Relaxed crystal structures

Li2HfSe2S (Immm), relaxed in HSE06:
{"group": "Immm", "cell": {"a": 3.793, "b": 5.16, "c": 11.958}, "sites": [["Li", "4i", 0, 0, 0.3584], ["Hf", "2a", 0, 0, 0], ["Se", "4j", 0.5, 0, 0.1568], ["S", "2d", 0.5, 0, 0.5]]}

Na2HfSe3 (C2/m), relaxed in HSE06:
{"group": "C2/m", "cell": {"a": 6.923, "b": 12.01, "c": 7.276, "beta": 108.77}, "sites": [["Hf", "4g", 0, 0.1686, 0], ["Na", "2b", 0, 0.5, 0], ["Na", "2c", 0, 0, 0.5], ["Na", "4h", 0, 0.657, 0.5], ["Se", "4i", 0.2118, 0, 0.221], ["Se", "8j", 0.2568, 0.3184, 0.2226]]}

NaHf2N3 (P-3m1), relaxed in PBE:
{"group": "P-3m1", "cell": {"a": 3.255, "c": 8.391}, "sites": [["N", "1a", 0, 0, 0], ["Hf", "2d", "1/3", "2/3", 0.1701], ["N", "2d", "2/3", "1/3", 0.2868], ["Na", "1b", 0, 0, 0.5]]}

SrHfN2 (R-3m), relaxed in HSE06:
{"group": "R-3m", "cell": {"a": 3.338, "c": 17.684}, "sites": [["Sr", "3a", 0, 0, 0], ["Hf", "3b", 0, 0, 0.5], ["N", "6c", 0, 0, 0.233]]}

MgHfN2 (R-3m), relaxed in HSE06:
{"group": "R-3m", "cell": {"a": 3.181, "c": 15.34}, "sites": [["Mg", "3a", 0, 0, 0], ["Hf", "3b", 0, 0, 0.5], ["N", "6c", 0, 0, 0.2454]]}

BaHfN2 (P4/nmm), relaxed in HSE06:
{"group": "P4/nmm", "origin": 2, "cell": {"a": 4.123, "c": 8.412}, "sites": [["Ba", "2c", 0.25, 0.25, 0.85], ["Hf", "2c", 0.25, 0.25, 0.4135], ["N", "2b", 0.75, 0.25, 0.5], ["N", "2c", 0.25, 0.25, 0.1783]]}

MgHf2CN2 (P-3m1), relaxed in HSE06:
{"group": "P-3m1", "cell": {"a": 3.223, "c": 7.8}, "sites": [["C", "1a", 0, 0, 0], ["Hf", "2d", "1/3", "2/3", 0.1757], ["N", "2d", "2/3", "1/3", 0.3277], ["Mg", "1b", 0, 0, 0.5]]}

MgHfP2 (R-3m), relaxed in HSE06:
{"group": "R-3m", "cell": {"a": 3.734, "c": 18.587}, "sites": [["Mg", "3a", 0, 0, 0], ["Hf", "3b", 0, 0, 0.5], ["P", "6c", 0, 0, 0.2478]]}

BeHfN2 (P3m1), relaxed in PBE:
{"group": "P3m1", "cell": {"a": 3.157, "c": 4.875}, "sites": [["Hf", "1a", 0, 0, 0], ["N", "1b", "1/3", "2/3", 0.214], ["Be", "1b", "1/3", "2/3", 0.5506], ["N", "1c", "2/3", "1/3", 0.7127]]}

Mg2HfTiN4 (R-3m), relaxed in HSE06:
{"group": "R-3m", "cell": {"a": 3.097, "c": 30.226}, "sites": [["Hf", "3a", 0, 0, 0], ["Ti", "3b", 0, 0, 0.5], ["Mg", "6c", 0, 0, 0.248], ["N", "6c", 0, 0, 0.3741], ["N", "6c", 0, 0, 0.1299]]}

NaHfPS (R3m), relaxed in HSE06:
{"group": "R3m", "cell": {"a": 3.753, "c": 20.376}, "sites": [["Na", "3a", 0, 0, 0.999], ["Hf", "3a", 0, 0, 0.5033], ["P", "3a", 0, 0, 0.2372], ["S", "3a", 0, 0, 0.7606]]}

ZnHfN2 (R-3m), relaxed in HSE06:
{"group": "R-3m", "cell": {"a": 3.205, "c": 15.05}, "sites": [["Zn", "3a", 0, 0, 0], ["Hf", "3b", 0, 0, 0.5], ["N", "6c", 0, 0, 0.2449]]}

KCuHfSe3 (Cmcm), relaxed in HSE06:
{"group": "Cmcm", "cell": {"a": 3.88, "b": 14.833, "c": 10.183}, "sites": [["K", "4c", 0, 0.7487, 0.25], ["Cu", "4c", 0, 0.4661, 0.25], ["Hf", "4a", 0, 0, 0], ["Se", "8f", 0, 0.3785, 0.05], ["Se", "4c", 0, 0.0664, 0.25]]}

Mg2HfZrN4 (R-3m), relaxed in HSE06:
{"group": "R-3m", "cell": {"a": 3.193, "c": 30.678}, "sites": [["Hf", "3a", 0, 0, 0], ["Zr", "3b", 0, 0, 0.5], ["Mg", "6c", 0, 0, 0.2501], ["N", "6c", 0, 0, 0.3726], ["N", "6c", 0, 0, 0.127]]}

HfZnP2 (P3m1), relaxed in HSE06:
{"group": "P3m1", "cell": {"a": 3.784, "c": 6.355}, "sites": [["Hf", "1a", 0, 0, 0], ["P", "1b", "1/3", "2/3", 0.2167], ["Zn", "1b", "1/3", "2/3", 0.5808], ["P", "1c", "2/3", "1/3", 0.7471]]}
